Relaxed structures: amorphous In47Al40Zn13 oxide

A learned potential made each cell by melting and quenching, and DFT then relaxed it at 0 K.

A cell of the glass, with its volume free (Al17In19O59Zn5), relaxed in r2SCAN+rVV10:
100
Lattice="10.6767 0 0 0 10.6767 0 0 0 10.6767" pbc="T T T"
O 5.758 0.398 0.036
Al 9.384 0.489 0.167
Al 2.549 7.773 0.196
In 10.311 5.601 0.27
O 0.834 7.289 0.581
O 7.023 3.383 0.664
O 3.27 6.215 0.739
O 1.271 4.372 0.902
In 7.618 8.142 0.872
O 8.937 9.764 1.057
Al 2.697 0.168 1.332
O 9.401 1.839 1.293
In 5.154 4.553 1.272
O 2.47 9.103 1.364
Al 5.798 0.211 1.753
O 9.293 4.42 1.809
In 0.396 2.832 2.046
Al 8.115 2.862 1.979
Al 2.357 5.354 2.007
O 1.34 0.952 2.127
O 4.146 0.433 2.321
O 6.558 9.421 2.39
O 6.983 1.368 2.461
O 7.234 7.025 2.486
In 0.858 8.154 2.505
O 3.459 4.16 2.583
In 8.488 10.34 3.101
O 6.036 4.54 3.203
O 1.556 6.294 3.228
In 8.095 5.375 3.351
O 9.879 8.819 3.454
O 8.148 3.225 3.774
Al 6.571 8.031 3.801
O 0.907 3.425 3.922
Zn 0.805 0.408 4.031
Zn 2.924 2.969 3.967
O 1.838 9.262 4.1
O 9.661 0.925 4.236
In 6.136 2.26 4.193
In 3.731 10.165 4.215
O 9.623 6.437 4.27
O 4.915 8.355 4.283
O 5.461 0.342 4.796
O 2.461 1.205 4.834
O 7.733 9.024 4.828
Al 5.423 5.006 4.889
In 0.521 5.252 4.852
O 6.8 6.406 4.947
O 4.581 3.314 5.07
Al 9.345 8.093 5.083
In 9.001 2.424 5.543
O 4.115 6.045 5.487
Al 1.554 8.539 5.71
Al 4.515 7.704 5.855
O 10.607 9.176 5.996
O 7.018 1.829 6.166
O 1.307 6.834 6.196
O 6.43 4.421 6.286
O 9.197 4.436 6.338
O 3.183 8.84 6.326
In 6.489 10.208 6.364
O 1.468 4.073 6.476
Al 7.737 5.685 6.469
O 8.907 7.129 6.593
In 2.258 2.103 6.715
Zn 2.814 5.44 6.756
Al 5.77 2.945 7.009
O 10.292 1.782 7.074
O 5.64 8.135 7.124
O 4.109 2.486 7.553
In 10.207 10.405 7.716
O 1.934 0.265 7.822
O 7.977 10.037 7.819
Zn 0.288 7.036 7.861
In 10.448 3.771 7.978
Zn 3.555 9.719 8.132
O 5.329 0.036 8.18
O 7.186 6.071 8.183
O 3.676 5.624 8.414
In 8.255 7.97 8.385
O 6.346 2.876 8.696
O 10.241 8.547 8.727
O 1.495 2.811 8.95
O 0.574 5.461 8.993
In 5.126 7.038 8.96
Al 6.728 10.438 9.305
Al 1.56 1.102 9.353
In 4.612 1.787 9.511
O 8.764 4.005 9.451
O 3.457 8.296 9.465
In 2.558 4.527 9.749
O 6.736 8.675 9.749
O 0.035 0.458 9.768
O 8.056 0.985 9.785
Al 7.623 2.678 9.817
Al 7.529 5.353 9.765
O 2.904 0.746 10.373
O 8.616 6.641 10.386
O 6.021 5.876 10.542
O 4.052 3.407 10.625

A cell of the glass, with its volume free (Al16In20O60Zn6), relaxed in r2SCAN+rVV10:
102
Lattice="10.8711 0 0 0 10.8711 0 0 0 10.8711" pbc="T T T"
Al 4.848 1.786 0.185
In 10.765 1.101 0.427
O 9.038 2.35 0.637
Zn 2.467 3.775 0.758
Zn 7.66 0.787 0.945
O 5.74 4.826 0.943
O 2.425 8.546 0.888
Al 0.809 9.141 0.907
In 8.706 8.771 1.102
O 6.314 2.133 1.228
O 3.81 2.588 1.441
O 10.593 7.83 1.429
O 1.036 2.494 1.498
O 10.239 5.111 1.532
O 3.406 5.96 1.716
In 5.455 6.621 1.876
O 5.304 8.77 1.895
O 0.013 10.368 1.946
Al 6.239 3.628 2.087
Zn 9.43 3.488 2.154
O 7.588 10.163 2.243
O 7.51 7.437 2.347
Zn 3.465 9.062 2.458
Al 10.562 6.469 2.557
O 7.74 4.424 2.749
In 2.545 1.921 2.949
O 2.542 10.635 2.971
Al 2.747 5.947 3.335
Al 6.665 9.014 3.268
Al 0.859 10.54 3.427
O 1.027 6.076 3.601
Al 7.739 6.068 3.651
O 5.823 3.351 3.81
O 2.996 4.246 3.752
O 3.238 7.586 3.845
O 9.125 2.625 3.946
O 9.467 6.621 3.937
O 5.952 6.33 3.956
O 0.852 1.25 4.241
O 5.253 9.544 4.348
Al 7.567 3.411 4.481
Al 4.277 3.504 4.64
O 0.379 9.478 4.722
O 3.731 1.835 4.752
O 7.661 8.686 4.765
Al 10.438 2.197 4.988
Al 4.01 8.471 5.11
O 7.814 5.02 5.229
In 0.114 5.539 5.445
In 9.581 8.491 5.38
In 4.78 0.333 5.627
O 7.145 2.252 5.826
O 0.25 3.561 5.834
O 3.206 9.801 6.004
In 6.061 5.752 6.122
O 4.385 4.364 6.157
In 1.307 10.736 6.212
O 4.631 7.362 6.276
O 10.206 1.151 6.404
Zn 7.026 8.844 6.596
Zn 8.253 0.71 6.657
O 10.08 6.956 6.677
O 1.827 5.919 6.762
O 6.372 10.595 6.908
O 8.844 9.659 7.17
Al 6.354 2.702 7.342
Al 3.15 4.898 7.351
O 4.889 1.603 7.576
O 6.815 7.209 7.608
O 2.151 0.988 7.793
In 0.564 2.654 7.796
O 6.555 4.351 7.786
O 0.718 9.476 7.758
In 0.885 7.397 7.922
O 2.489 3.463 8.103
In 4.652 7.668 8.291
O 7.366 1.652 8.435
Al 5.888 0.325 8.561
O 4.11 5.659 8.618
Al 3.497 2.117 8.652
O 10.241 4.113 8.725
O 4.792 9.692 8.844
In 8.37 6.804 8.878
In 9.93 10.239 8.878
O 2.609 8 8.987
O 10.334 1.466 9.18
In 2.53 10.154 9.154
In 8.644 2.974 9.514
O 10.346 7.138 9.486
O 4.8 2.986 9.713
In 5.776 4.855 9.734
O 8.01 5.032 9.986
O 3.418 0.985 10.073
O 7.652 8.273 10.226
O 0.783 10.152 10.337
O 6.024 0.362 10.386
In 10.579 5.262 10.41
O 1.762 5.11 10.5
O 5.056 7.193 10.458
In 2.951 6.78 10.721
In 5.824 9.162 10.764
O 9.056 10.527 10.774

A cell of the glass, with its volume free (Al17In19O59Zn5), relaxed in r2SCAN+rVV10:
100
Lattice="10.7122 0 0 0 10.7122 0 0 0 10.7122" pbc="T T T"
O 0.535 3.563 0.058
O 8.996 6.203 0.125
O 9.652 1.115 0.154
Zn 1.914 8.952 0.313
O 6.491 7.994 0.648
O 5.846 5.163 0.66
O 6.981 1.198 0.756
O 8.42 3.632 0.873
O 1.854 5.803 1.226
O 1.679 10.639 1.237
In 3.305 1.249 1.32
Al 8.491 1.932 1.326
O 8.681 9.586 1.299
In 6.522 9.968 1.254
O 3.678 3.438 1.578
O 2.958 8.117 1.771
In 1.434 3.829 1.923
In 5.896 6.688 2.042
In 9.35 5.964 2.072
O 4.621 10.531 2.097
Al 1.67 7.087 2.474
O 10.672 7.575 2.452
O 1.896 1.952 2.925
Zn 9.179 8.795 2.936
Al 3.781 9.225 2.903
O 9.15 1.795 3.022
Al 4.11 4.118 3.133
O 10.567 4.697 3.093
In 0.92 0.157 3.191
O 7.707 6.575 3.279
O 5.016 5.544 3.521
O 7.486 9.72 3.731
O 2.509 4.295 3.847
O 5.026 8.265 3.76
O 7.265 3.876 4.036
O 2.456 9.644 3.95
O 2.146 6.741 4.122
O 4.619 2.896 4.258
O 10.163 9.915 4.261
In 9.466 3.591 4.416
In 8.431 0.657 4.667
Al 7.22 5.533 4.673
In 2.676 2.342 4.978
Al 6.139 3.006 5.047
In 4.056 6.809 5.015
Al 1.532 5.278 5.058
In 6.773 8.518 5.22
O 1.204 0.901 5.528
O 6.63 1.401 5.48
O 0.74 3.691 5.532
O 3.988 0.674 5.65
O 8.646 5.223 5.707
O 6.152 6.547 5.753
O 8.855 7.97 5.8
Al 10.052 9.261 5.912
O 9.053 2.336 6.009
In 2.56 9.96 6.002
O 0.479 6.34 6.097
O 2.955 5.392 6.344
Al 5.464 0.646 6.536
Al 9.508 6.49 6.523
O 6.177 3.873 6.603
O 9.058 10.494 6.622
O 3.566 8.146 6.661
In 0.256 2.184 6.917
O 0.782 9.037 6.908
O 6.341 9.821 6.934
O 2.623 2.753 7.423
In 1.784 7.224 7.523
In 7.85 3.123 7.698
Al 2.745 4.451 7.834
In 5.789 5.542 7.83
Al 7.859 10.337 7.87
O 5.069 1.378 8.067
O 2.945 10.432 8.189
O 9.471 6.702 8.254
O 7.6 1.213 8.531
Al 3.343 1.451 8.466
O 6.025 7.448 8.534
O 9.808 3.279 8.576
Zn 1.041 10.061 8.649
O 0.699 1.227 8.707
O 1.484 5.417 8.706
In 4.557 8.944 8.698
O 7.506 4.934 8.94
O 4.031 4.961 8.95
O 8.404 9.443 9.264
O 2.802 7.878 9.438
In 10.218 5.157 9.503
In 7.813 7.435 9.64
Al 6.168 1.258 9.662
Al 10.571 2.227 9.874
O 6.124 3.005 9.854
O 5.542 10.301 9.958
O 3.4 1.989 10.117
O 0.239 9.15 10.091
Zn 2.732 6.109 10.271
Zn 4.452 3.744 10.521
Al 7.123 4.26 10.594
Al 9.515 10.029 10.575

A cell of the glass, with its volume free (Al16In20O59Zn5), relaxed in r2SCAN+rVV10:
100
Lattice="10.7723 0 0 0 10.7723 0 0 0 10.7723" pbc="T T T"
O 10.543 1.975 0.047
Al 8.315 7.844 0.209
Zn 6.169 0.081 0.386
O 7.809 9.554 0.369
O 7.024 6.661 0.542
O 2.876 3.241 0.649
Al 7.066 4.92 0.784
O 1.711 6.022 0.905
O 1.127 8.898 0.864
O 8.785 4.404 1.033
In 3.094 9.436 1.035
Al 3.854 1.832 1.108
O 2.575 0.651 1.21
O 7.537 1.275 1.226
In 5.638 7.843 1.574
In 0.77 1.512 1.736
Al 2.145 4.527 1.671
O 5.112 9.866 1.775
In 0.208 7.237 1.859
O 8.863 8.008 2.095
O 6.255 4.309 2.23
In 8.558 10.175 2.215
O 0.67 3.721 2.283
O 3.882 7.075 2.388
Al 9.762 4.25 2.464
O 4.678 1.766 2.638
O 10.393 0.108 2.689
In 6.739 2.305 2.833
O 9.755 5.873 3.108
O 3.095 4.52 3.172
O 8.902 3.014 3.35
O 6.532 7.042 3.312
O 2.808 9.48 3.358
In 4.993 5.467 3.467
Al 8.283 6.908 3.63
In 4.488 0.025 3.713
Al 2.927 7.724 3.723
O 7.825 0.497 3.826
O 1.238 7.285 3.762
O 1.138 1.671 4.002
In 9.76 1.356 4.433
In 1.842 3.534 4.511
O 6.204 2.53 4.846
O 9.183 7.908 4.796
O 5.847 9.781 4.822
In 1.528 10.467 4.758
Zn 7.923 3.68 4.965
O 7.966 5.559 5.005
O 3.994 7.41 5.068
In 10.694 6.407 5.201
O 0.191 4.388 5.412
O 3.395 0.58 5.481
O 5.214 5.048 5.515
O 10.388 10.413 5.464
Al 5.315 8.4 5.735
In 7 0.595 5.822
O 8.593 2.175 6.006
Al 9.406 9.095 6.073
Al 6.705 5.767 6.229
O 2.888 3.869 6.271
In 4.775 2.991 6.35
Zn 3.647 5.95 6.535
O 6.531 7.453 6.543
O 1.959 9.411 6.583
O 1.71 6.439 6.672
O 8.111 9.935 6.885
Al 3.371 10.407 7.04
O 10.323 7.974 7.138
O 5.674 1.327 7.217
O 4.564 9.117 7.166
Al 1.32 8.007 7.373
In 1.043 4.388 7.503
O 6.937 4.567 7.509
In 8.856 3.302 7.734
O 0.136 2.546 7.783
O 9.826 5.145 7.95
O 4.776 6.226 8.247
O 3.331 0.559 8.488
Zn 9.228 6.821 8.481
O 4.634 3.258 8.555
In 5.698 8.193 8.652
Al 4.967 1.082 8.837
O 8.432 1.59 8.932
Al 5.751 4.686 8.938
Zn 0.04 1.176 9.042
In 8.211 10.224 8.958
O 2.254 4.749 9.137
O 1.678 7.976 9.087
O 7.796 7.963 9.139
O 6.062 10.354 9.23
O 10.353 10.084 9.304
Al 3.524 3.784 9.84
O 7.019 4.039 10.044
In 3.059 6.531 9.99
Al 0.39 8.724 10.047
O 4.637 5.035 10.475
O 9.974 7.457 10.463
O 4.331 8.163 10.527
O 4.935 1.583 10.564
In 8.553 2.579 10.738

A cell of the glass, with its volume free (Al17In19O60Zn6), relaxed in r2SCAN+rVV10:
102
Lattice="10.8735 0 0 0 10.8735 0 0 0 10.8735" pbc="T T T"
O 1.141 7.309 0.11
In 4.18 7.983 0.112
O 10.587 4.67 0.172
O 7.101 2.186 0.37
In 7.816 8.721 0.378
Al 2.55 3.008 0.571
In 10.073 6.678 0.605
O 9.937 2.211 0.719
O 4.267 3.325 0.763
Al 6.243 0.776 0.963
O 4.333 5.918 1.164
Al 6.412 5.777 1.322
O 6.239 7.66 1.283
Zn 9.208 0.641 1.532
Al 10.694 3.589 1.542
O 9.572 8.52 1.526
O 8.16 6.011 1.706
O 7.418 10.517 1.684
Zn 7.891 3.196 1.822
O 1.488 3.238 1.934
O 3.953 8.97 2.099
Al 5.049 3.134 2.322
O 6.355 4.288 2.348
O 5.312 1.393 2.372
Al 5.463 8.317 2.694
O 9.541 4.095 2.834
Al 3.849 5.712 2.878
O 9.985 10.651 3.09
O 8.14 1.828 3.19
Al 10.027 8.724 3.229
Zn 4.238 10.856 3.222
Al 8.785 5.705 3.306
O 2.409 6.57 3.251
O 3.954 4.013 3.435
O 10.209 6.749 3.43
O 5.202 6.762 3.514
O 2.656 0.977 3.584
Zn 2.728 8.46 3.597
O 0.866 8.828 3.735
O 5.912 9.595 3.745
In 7.769 10.777 3.934
In 2.21 2.956 4.068
Al 0.921 6.33 4.163
In 0.927 10.856 4.207
O 1.012 4.568 4.42
In 9.43 2.743 4.514
O 8.755 8.948 4.549
O 7.613 5.726 4.659
O 0.453 1.938 4.922
Al 6.066 6.522 5.029
O 3.631 9.493 5.047
Al 5.389 9.599 5.535
O 6.248 0.305 5.565
O 1.041 6.728 5.844
O 6.465 8.079 5.783
O 8.746 1.256 5.887
O 9.783 3.981 6.114
O 4.685 6.08 6.052
O 6.709 3.286 6.228
Al 8.178 8.467 6.157
O 0.904 10.455 6.318
Al 7.087 1.552 6.481
O 2.928 3.497 6.504
In 0.906 4.622 6.545
In 4.923 4.17 6.786
In 8.22 5.048 6.761
O 9.016 7.078 6.78
In 10.691 1.279 6.897
In 2.73 9.744 7.054
O 4.863 9.347 7.292
In 0.054 7.643 7.414
O 8.091 9.708 7.405
O 6.546 5.745 7.793
In 5.092 7.279 7.887
O 0.729 2.885 8.04
O 6.594 1.329 8.147
O 2.062 8.077 8.154
O 3.285 0.525 8.297
O 0.28 5.665 8.267
In 2.764 2.566 8.475
O 9.714 1.083 8.694
Al 9.14 10.285 8.73
O 8.388 4.03 8.85
O 10.52 9.225 8.812
In 6.204 10.251 8.754
O 4.702 3.602 8.86
In 6.659 2.972 9.418
Zn 7.609 5.893 9.438
In 1.822 6.088 9.499
O 3.938 6.338 9.467
In 10.086 3.046 9.565
O 5.797 8.35 9.617
Zn 1.167 8.961 9.897
O 8.698 7.246 10.033
O 7.957 10.334 10.007
Al 3.444 0.23 10.068
O 2.53 4.225 10.132
Al 4.395 4.768 10.414
O 2.41 1.565 10.512
O 2.877 9.526 10.457
O 5.148 0.24 10.551
O 6.231 5.028 10.566

A cell of the glass, with its volume free (Al16In20O59Zn5), relaxed in r2SCAN+rVV10:
100
Lattice="10.8309 0 0 0 10.8309 0 0 0 10.8309" pbc="T T T"
Al 0.666 7.994 0.033
O 1.756 9.465 0.132
O 7.524 4.887 0.152
O 10.777 4.079 0.418
Zn 4.719 0.916 0.457
Al 3.772 3.685 0.587
O 5.3 2.798 0.777
In 8.496 0.552 0.931
O 6.999 7.804 1.005
O 10.723 0.819 1.104
In 1.09 2.551 1.174
In 6.095 5.91 1.301
O 6.346 0.359 1.463
O 8.122 2.419 1.624
In 9.06 4.24 1.585
O 0.499 7.288 1.602
Al 2.678 9.853 1.629
In 9.036 7.893 1.709
O 3.198 0.715 1.751
O 2.748 3.594 2.055
In 6.104 9.276 2.089
O 4.026 8.88 2.191
O 8.944 9.891 2.347
O 4.43 6.227 2.419
O 8.748 6.061 2.497
In 6.347 2.433 2.722
O 6.676 4.507 2.929
O 1.52 9.551 2.961
Al 1.044 7.84 3.133
Al 3.051 1.736 3.233
In 10.679 10.813 3.221
O 1.241 1.834 3.325
O 10.329 3.969 3.508
In 3.398 4.865 3.62
Al 4.263 7.62 3.593
O 4.43 2.818 3.709
O 6.148 8.112 3.772
O 2.363 6.998 3.877
O 10.386 7.817 4.074
In 9.749 5.784 4.281
O 9.644 1.423 4.38
Al 0.113 2.642 4.473
O 6.798 1.446 4.553
O 3.373 0.755 4.676
In 6.438 5.287 4.812
O 4.597 6.23 4.941
O 4.099 8.719 5.077
Al 8.27 0.865 5.336
O 2.238 4.577 5.282
O 8.117 9.949 5.316
O 0.39 10.208 5.38
In 2.495 9.905 5.481
In 4.963 1.82 5.611
Zn 9.72 8.872 5.604
In 6.183 9.274 5.563
O 8.161 5.843 5.689
Zn 1.594 6.434 5.746
O 5.788 3.732 6.042
O 0.774 2.506 6.137
O 10.711 5.796 6.148
Al 4.139 7.182 6.409
Al 1.999 3.683 6.744
O 5.44 0.109 6.756
O 2.463 7.825 6.773
O 8.876 1.147 7.024
Al 9.274 6.253 7.036
O 5.695 7.808 6.957
In 0.193 0.593 7.138
O 9.171 7.982 7.211
O 3.616 2.902 7.327
O 2.385 10.77 7.439
Al 4.996 4.2 7.511
O 4.028 5.665 7.465
O 1.543 4.442 8.277
Al 5.653 0.136 8.505
O 9.154 5.326 8.504
O 0.15 9.752 8.536
In 2.22 8.962 8.633
Al 8.317 1.43 8.669
O 6.226 4.361 8.723
Al 5.763 7.991 8.712
In 2.745 1.572 8.787
O 6.587 1.536 8.918
O 6.571 9.547 8.925
O 0.604 1.706 8.951
In 8.66 8.85 8.999
In 10.583 3.814 9.167
O 7.161 7.057 9.167
O 4.064 7.939 9.181
Al 7.558 5.38 9.269
In 2.984 5.969 9.262
O 4.227 0.297 9.544
O 8.769 2.855 9.522
O 1.356 7.165 9.518
O 8.843 0.089 9.753
Zn 0.12 0.052 10.126
Zn 6.729 3.072 10.22
O 2.659 2.68 10.515
O 4.219 5.191 10.71
O 9.783 8.362 10.65
